Relaxed structures: P6/mmm YCu5(0001) on P63/mmc Cr2AlC(0001)

1 cell of YCu5(0001) on 3 of Cr2AlC(0001), with [2-1-10] along [1-100]; the film is strained by −2.1% and −2.1% in the plane and +1.8% along its normal. The learned potential PET-MAD placed the film on the substrate, for up to three pairs of terminations. DFT then relaxed up to 6 Å on each side of the interface, with the rest of the substrate held and the rest of the film rigid, and the same atoms of each slab alone.

The interface (6 Al, 6 C, 12 Cr, 15 Cu and 3 Y atoms), relaxed in r2SCAN+rVV10:
42
Lattice="0 4.8917 0 -4.2363 -2.4459 0 0 0 35.84" pbc="T T F"
Al -1.417 -0.809 6.536
Al -2.829 1.637 6.536
Al -0.005 1.637 6.536
Cr -2.824 -1.628 8.711
Cr -1.412 0.818 8.711
Cr 0 3.264 8.711
C -2.824 0.004 9.769
C 0 0.004 9.769
C -1.412 2.45 9.769
Cr -4.235 -0.813 10.851
Cr -1.411 -0.813 10.851
Cr -2.823 1.633 10.851
Al -2.823 -1.629 12.927
Al -4.236 0.816 12.927
Al -1.411 0.816 12.932
Cr -1.413 -0.812 15.015
Cr -2.822 1.629 15.016
Cr -0.004 1.629 15.015
C -2.809 0.009 16.089
C -0.017 0.009 16.091
C -1.413 2.427 16.089
Cr -4.236 0.814 17.094
Cr -2.824 3.26 17.094
Cr -1.411 0.814 17.194
Cu -3.523 -0.403 19.161
Cu -3.544 2.044 19.159
Cu -1.414 3.248 19.161
Y -1.415 0.814 20.895
Cu -2.828 -1.633 21.212
Cu -0.002 3.262 21.212
Cu -3.535 -0.41 23.203
Cu -3.533 2.036 23.205
Cu -1.416 3.262 23.203
Cu -2.827 -1.632 25.227
Y -1.415 0.814 25.223
Cu -0.003 3.259 25.226
Cu -3.533 -0.409 27.261
Cu -3.533 2.036 27.261
Cu -1.415 3.261 27.262
Y -1.42 0.813 29.164
Cu -2.831 -1.633 29.303
Cu -0.005 3.26 29.304

The strained slab of P6/mmm YCu5(0001) alone (15 Cu and 3 Y atoms), relaxed in r2SCAN+rVV10:
18
Lattice="0 4.8917 0 -4.2363 -2.4459 0 0 0 24" pbc="T T F"
Cu -3.534 -0.409 6.957
Cu -3.539 2.038 6.96
Cu -1.417 3.255 6.958
Y -1.412 0.812 8.837
Cu -2.825 -1.629 8.945
Cu -0.003 3.257 8.945
Cu -3.535 -0.41 10.953
Cu -3.536 2.037 10.951
Cu -1.416 3.26 10.952
Cu -2.827 -1.631 12.966
Y -1.416 0.814 12.962
Cu -0.003 3.26 12.965
Cu -3.534 -0.409 15
Cu -3.534 2.037 14.999
Cu -1.416 3.262 15
Y -1.42 0.814 16.902
Cu -2.831 -1.633 17.041
Cu -0.005 3.26 17.043

The interface (6 Al, 6 C, 12 Cr, 15 Cu and 3 Y atoms), relaxed in r2SCAN+rVV10:
42
Lattice="0 4.8917 0 -4.2363 -2.4459 0 0 0 36" pbc="T T F"
Al -1.417 -0.809 6.549
Al -2.829 1.637 6.549
Al -0.005 1.637 6.549
Cr -2.824 -1.628 8.725
Cr -1.412 0.818 8.725
Cr 0 3.264 8.725
C -2.824 0.004 9.782
C 0 0.004 9.782
C -1.412 2.45 9.782
Cr -4.235 -0.813 10.864
Cr -1.411 -0.813 10.864
Cr -2.823 1.633 10.864
Al -4.23 0.818 12.945
Al -1.412 0.818 12.944
Al -2.821 3.258 12.945
Cr -4.235 -0.816 15.031
Cr -1.409 -0.813 15.031
Cr -2.821 1.631 15.048
C -2.822 0.017 16.109
C -4.22 2.438 16.11
C -1.424 2.439 16.109
Cr -2.822 -1.591 17.149
Cr -1.376 0.797 17.149
Cr -0.032 3.242 17.149
Cu -4.236 -0.814 19.224
Cu -1.414 4.074 19.224
Y -2.831 1.634 19.653
Cu -2.828 -0.798 21.369
Cu -0.695 0.4 21.365
Cu -0.724 2.845 21.369
Cu -1.416 -0.813 23.401
Cu -0.006 1.629 23.4
Y -2.83 1.631 23.513
Cu -2.827 -0.818 25.456
Cu -0.711 0.408 25.458
Cu -0.708 2.852 25.455
Cu -1.412 -0.815 27.467
Cu -0.001 1.633 27.467
Y -2.825 1.631 27.56
Cu -2.829 -0.821 29.451
Cu -0.716 0.41 29.451
Cu -0.711 2.853 29.451

The strained slab of P6/mmm YCu5(0001) alone (15 Cu and 3 Y atoms), relaxed in r2SCAN+rVV10:
18
Lattice="0 4.8917 0 -4.2363 -2.4459 0 0 0 24" pbc="T T F"
Cu -4.227 -0.815 6.962
Y -2.822 1.618 7.04
Cu -1.417 4.052 6.962
Cu -2.822 -0.827 8.993
Cu -0.704 0.396 8.986
Cu -0.704 2.842 8.993
Cu -4.236 -0.832 11.026
Y -2.822 1.618 10.986
Cu -1.408 4.068 11.026
Cu -2.821 -0.829 13.049
Cu -0.705 0.397 13.05
Cu -0.703 2.841 13.047
Cu -4.231 -0.824 15.059
Cu -1.406 4.065 15.059
Y -2.819 1.62 15.152
Cu -2.823 -0.832 17.043
Cu -0.71 0.399 17.043
Cu -0.705 2.842 17.044

The interface (6 Al, 6 C, 12 Cr, 15 Cu and 3 Y atoms), relaxed in r2SCAN+rVV10:
42
Lattice="0 4.8917 0 -4.2363 -2.4459 0 0 0 35.84" pbc="T T F"
Cr -4.234 -0.815 6.62
Cr -2.822 1.631 6.62
Cr -1.41 4.077 6.62
C -4.235 -2.445 7.63
C -2.823 0.001 7.63
C -1.411 2.447 7.63
Cr -4.232 0.817 8.725
Cr -1.408 0.816 8.725
Cr -2.82 3.262 8.725
Al -1.412 -0.815 10.824
Al -2.824 1.631 10.824
Al 0 1.631 10.824
Cr -2.823 -1.63 12.9
Cr -4.235 0.815 12.9
Cr -1.41 0.816 12.9
C -2.823 0.008 13.969
C -1.403 2.442 13.97
C -0.006 4.888 13.969
Cr -4.225 -0.821 15.033
Cr -1.42 -0.82 15.03
Cr -2.823 1.642 15.03
Al -1.416 0.814 17.007
Al 0 3.268 17.007
Al -2.828 -1.627 17.41
Cu -0.77 -0.437 19.073
Cu -2.828 0.89 19.072
Cu -0.647 2.007 19.076
Y -2.822 -1.629 21.012
Cu -1.413 0.819 21.149
Cu -0.001 3.265 21.149
Cu -0.714 -0.401 23.166
Cu -2.83 0.825 23.166
Cu -0.718 2.049 23.164
Y -2.829 -1.625 25.197
Cu -1.416 0.821 25.2
Cu -0.004 3.268 25.201
Cu -0.711 -0.402 27.235
Cu -2.829 0.823 27.235
Cu -0.711 2.044 27.234
Y -2.833 -1.625 29.137
Cu -1.418 0.822 29.277
Cu -0.008 3.267 29.276
